Relaxed surfaces of In2GeTe6 (C2/c)

Miller indices refer to the conventional cell with roughly a = 14.5 Å, b = 13.9 Å, c = 8.5 Å, beta = 119.8°. A slab's termination, or an adsorbate's site, needn't be the most stable one. Unless it was free, the lattice is the bulk crystal's, which may come from another functional.

A (10-1) slab (6 Ge, 12 In and 36 Te atoms), relaxed in r2SCAN+rVV10 with the first 18 atoms held:
54
Lattice="12.6121 0 0 0 13.7007 0 0 0 25.3814" pbc="T T F"
Te 5.293 0.69 11.116
Te 8.553 3.221 11.091
Te 2.247 3.63 11.091
Te 11.599 6.161 11.116
Te 7.842 7.644 11.147
Te 1.536 12.907 11.147
In 3.159 1.492 12.689
In 10.645 1.492 12.693
Ge 6.902 1.961 12.691
Ge 0.596 4.889 12.691
In 4.339 5.359 12.693
In 9.465 5.359 12.689
Te 5.962 7.644 14.234
Te 12.268 12.907 14.234
Te 8.512 0.69 14.265
Te 5.252 3.221 14.291
Te 11.558 3.63 14.291
Te 2.206 6.161 14.265
Te 6.07 7.698 6.902
Te 12.376 12.853 6.902
Te 1.891 9.825 7.243
Te 8.197 10.726 7.243
Te 10.925 7.419 7.256
Te 4.619 13.132 7.256
In 8.455 8.126 8.4
In 2.148 12.425 8.4
Ge 0.035 8.676 8.745
Ge 6.341 11.875 8.745
In 4.155 8.49 8.8
In 10.461 12.061 8.8
Te 1.828 7.111 9.797
Te 8.134 13.44 9.797
Te 12.013 0.792 10.354
Te 5.707 6.059 10.354
Te 11.327 10.026 10.525
Te 5.021 10.525 10.525
Te 2.478 10.026 14.856
Te 8.784 10.525 14.856
Te 1.791 0.792 15.028
Te 8.097 6.059 15.028
Te 11.977 7.111 15.584
Te 5.671 13.44 15.584
In 9.65 8.49 16.582
Ge 1.158 8.676 16.637
Ge 7.464 11.875 16.637
In 3.344 12.061 16.582
In 5.35 8.126 16.981
In 11.656 12.425 16.981
Te 2.88 7.419 18.125
Te 11.914 9.825 18.138
Te 5.608 10.726 18.138
Te 9.186 13.132 18.125
Te 7.735 7.698 18.479
Te 1.429 12.853 18.479

A (11-1) slab (8 Ge, 16 In and 48 Te atoms), relaxed in r2SCAN+rVV10 with the first 20 atoms held:
72
Lattice="10.2533 0 0 4.4062 19.4175 0 0 0 28.0166" pbc="T T F"
In 6.76 1.501 11.564
In 8.964 11.21 11.564
Te 6.112 6.437 11.893
Te 8.315 16.146 11.893
Te 9.864 1.356 12.096
Te 12.067 11.065 12.096
Te 2.194 7.145 13.331
Te 4.397 16.854 13.331
Te 6.32 2.935 13.975
Te 3.588 3.422 14.041
Te 8.523 12.643 13.975
Te 5.791 13.13 14.041
Te 9.918 8.92 14.686
Te 12.121 18.629 14.686
Te 10.298 5 15.921
Te 12.501 14.709 15.921
Te 6 9.628 16.124
Te 8.203 19.337 16.124
In 3.148 4.855 16.452
In 5.351 14.564 16.452
Te 1.074 1.262 7.449
Te 2.44 10.397 7.68
Te 8.684 16.899 7.743
Te 6.721 6.957 7.865
In 7.008 18.822 8.962
Te 6.943 2.925 9.112
Te 8.905 12.723 9.132
Te 2.688 8.092 9.155
Te 4.802 17.111 9.381
In 9.892 2.473 9.474
In 11.812 12.311 9.571
Ge 9.379 15.309 9.695
Te 3.017 3.415 9.774
Ge 7.504 5.413 9.807
Te 5.017 12.992 9.843
Te 11.985 15.069 9.826
In 5.459 8.394 9.868
Te 10.05 5.178 10.265
Te 9.188 8.65 10.503
Te 11.301 18.263 10.876
Te 3.608 1.049 11.118
Te 5.779 10.775 11.325
Ge 11.594 8.637 11.399
Ge 13.838 18.274 11.374
In 5.736 15.165 11.531
In 3.534 5.244 11.803
In 6.375 1.112 16.214
In 8.579 10.608 16.486
Ge 10.729 7.5 16.643
Ge 12.974 17.137 16.618
Te 8.536 14.999 16.691
Te 6.3 5.307 16.899
Te 3.014 7.511 17.141
Te 5.126 17.124 17.513
Te 10.111 1.178 17.751
In 8.856 17.38 18.149
Ge 2.404 0.943 18.209
Te 6.891 2.941 18.243
Te 12.583 10.705 18.191
Te 9.297 12.782 18.174
Ge 4.936 10.465 18.322
In 12.756 13.462 18.446
In 10.269 3.884 18.543
Te 9.512 8.663 18.636
Te 2.966 3.431 18.905
Te 5.41 13.051 18.885
Te 11.627 17.682 18.862
In 7.307 6.952 19.054
Te 7.594 18.817 20.152
Te 5.63 8.875 20.273
Te 11.875 15.377 20.337
Te 8.835 5.094 20.567
